Relaxed surfaces of AlLiC2N4 (Pbcn)

Miller indices refer to the conventional cell with roughly a = 9.1 Å, b = 6.4 Å, c = 5.3 Å. A slab's termination, or an adsorbate's site, needn't be the most stable one. Unless it was free, the lattice is the bulk crystal's, which may come from another functional.

A (001) slab (8 Al, 16 C, 8 Li and 32 N atoms), relaxed in r2SCAN:
64
Lattice="6.4054 0 0 0 9.17 0 0 0 24.1152" pbc="T T F"
N 3.824 5.45 7.069
N 0.621 8.305 7.069
C 4.027 6.659 7.164
C 0.825 7.096 7.164
N 1.013 5.901 7.304
N 4.216 7.854 7.304
Li 5.711 4.79 7.835
Li 2.508 8.965 7.835
Al 2.366 4.777 8.067
Al 5.569 8.978 8.067
N 4.257 1.168 8.357
N 1.054 3.417 8.357
C 0.858 2.264 8.689
C 4.061 2.321 8.689
N 0.602 1.104 9.008
N 3.804 3.481 9.008
N 2.525 5.628 9.802
N 5.728 8.127 9.802
C 2.354 6.855 9.884
C 5.557 6.9 9.884
N 5.403 5.711 9.955
N 2.201 8.044 9.955
Al 0.774 0.04 10.685
Al 3.977 4.545 10.685
Li 0.745 4.634 10.786
Li 3.948 9.121 10.786
N 2.228 1.143 11.447
N 5.431 3.442 11.447
C 5.568 2.248 11.563
C 2.366 2.337 11.563
N 5.736 1.033 11.692
N 2.533 3.552 11.692
N 3.872 5.618 12.423
N 0.67 8.137 12.423
C 4.04 6.833 12.553
C 0.837 6.922 12.553
N 0.975 5.728 12.668
N 4.178 8.027 12.668
Li 2.457 0.049 13.329
Li 5.66 4.536 13.329
Al 2.428 4.625 13.43
Al 5.631 9.13 13.43
N 4.205 1.126 14.16
C 0.848 2.27 14.232
C 4.051 2.315 14.232
N 1.002 3.459 14.16
N 0.677 1.043 14.313
N 3.88 3.542 14.313
N 2.601 5.689 15.107
N 5.804 8.066 15.107
C 2.344 6.849 15.427
C 5.547 6.906 15.427
N 5.352 5.753 15.759
N 2.149 8.002 15.759
Al 0.837 0.192 16.048
Al 4.039 4.393 16.048
Li 3.897 0.205 16.28
Li 0.695 4.38 16.28
N 2.19 1.316 16.811
N 5.392 3.269 16.811
N 5.784 0.865 17.046
C 5.581 2.074 16.952
C 2.378 2.511 16.952
N 2.582 3.72 17.046

A (011) slab (12 Al, 24 C, 12 Li and 48 N atoms), relaxed in r2SCAN:
96
Lattice="8.3669 0 0 0 9.17 0 0 0 26.131" pbc="T T F"
N 5.044 3.386 6.723
C 4.649 2.256 6.988
N 7.36 5.71 7.09
N 4.293 1.117 7.236
C 7.61 6.831 7.522
Al 6.101 4.541 7.623
Li 6.078 9.125 7.623
N 7.833 7.96 7.914
N 1.474 3.419 7.99
C 1.482 2.231 8.059
N 1.51 0.974 8.19
Al 3.214 0.185 8.515
Li 3.077 4.453 8.539
N 4.554 7.944 8.532
C 4.76 6.769 8.657
N 4.988 5.557 8.786
N 7.061 1.145 9.085
C 6.881 2.328 9.115
N 6.675 3.553 9.149
Al 0.258 9.092 9.261
Li 0.403 4.466 9.398
N 1.969 8.089 9.533
C 2.042 6.883 9.779
N 2.104 5.698 10.002
N 3.844 1.083 10.095
C 3.878 2.285 10.212
N 3.926 3.506 10.35
Al 5.627 4.59 10.536
Li 5.671 0.03 10.622
N 7.174 5.75 10.757
C 7.374 6.938 10.774
N 7.61 8.151 10.802
N 0.729 1.042 11.116
C 0.943 2.253 11.169
N 1.125 3.45 11.214
Al 2.693 4.582 11.54
Li 2.701 9.165 11.575
N 4.421 5.626 11.7
C 4.502 6.841 11.922
N 6.256 3.46 12.02
N 4.569 8.027 12.118
C 6.301 2.269 12.196
N 6.357 1.05 12.396
Al 8.104 0.005 12.473
Li 8.093 4.584 12.461
N 1.314 8.035 12.816
N 1.719 5.631 12.913
C 1.504 6.846 12.859
N 3.184 3.539 13.218
N 3.59 1.135 13.315
C 3.4 2.324 13.272
Li 5.177 4.586 13.67
N 6.913 8.12 13.735
Al 5.166 9.165 13.658
C 6.97 6.901 13.935
N 0.335 1.143 14.013
N 7.015 5.71 14.111
C 0.402 2.329 14.209
N 0.482 3.544 14.431
Li 2.202 0.005 14.556
Al 2.211 4.588 14.591
N 3.779 5.72 14.917
C 3.961 6.917 14.962
N 4.174 8.128 15.015
N 5.66 1.019 15.329
C 5.896 2.232 15.357
N 6.096 3.42 15.374
Li 7.6 9.14 15.509
Al 7.643 4.58 15.595
N 0.978 5.664 15.781
C 1.026 6.885 15.919
N 1.06 8.087 16.036
N 2.8 3.472 16.129
C 2.862 2.287 16.352
N 2.935 1.081 16.598
Li 4.501 4.704 16.733
Al 4.646 0.078 16.87
N 6.596 5.617 16.982
C 6.39 6.842 17.016
N 6.209 8.025 17.045
N 8.283 3.613 17.345
C 0.144 2.401 17.474
N 0.35 1.226 17.599
Li 1.827 4.717 17.592
Al 1.69 8.985 17.616
N 3.394 8.196 17.941
N 3.43 5.751 18.141
C 3.421 6.939 18.072
N 5.437 1.21 18.217
Li 7.193 0.045 18.508
Al 7.169 4.629 18.508
C 5.66 2.339 18.609
N 0.611 8.053 18.895
N 5.91 3.46 19.041
C 0.254 6.913 19.143
N 8.227 5.784 19.408
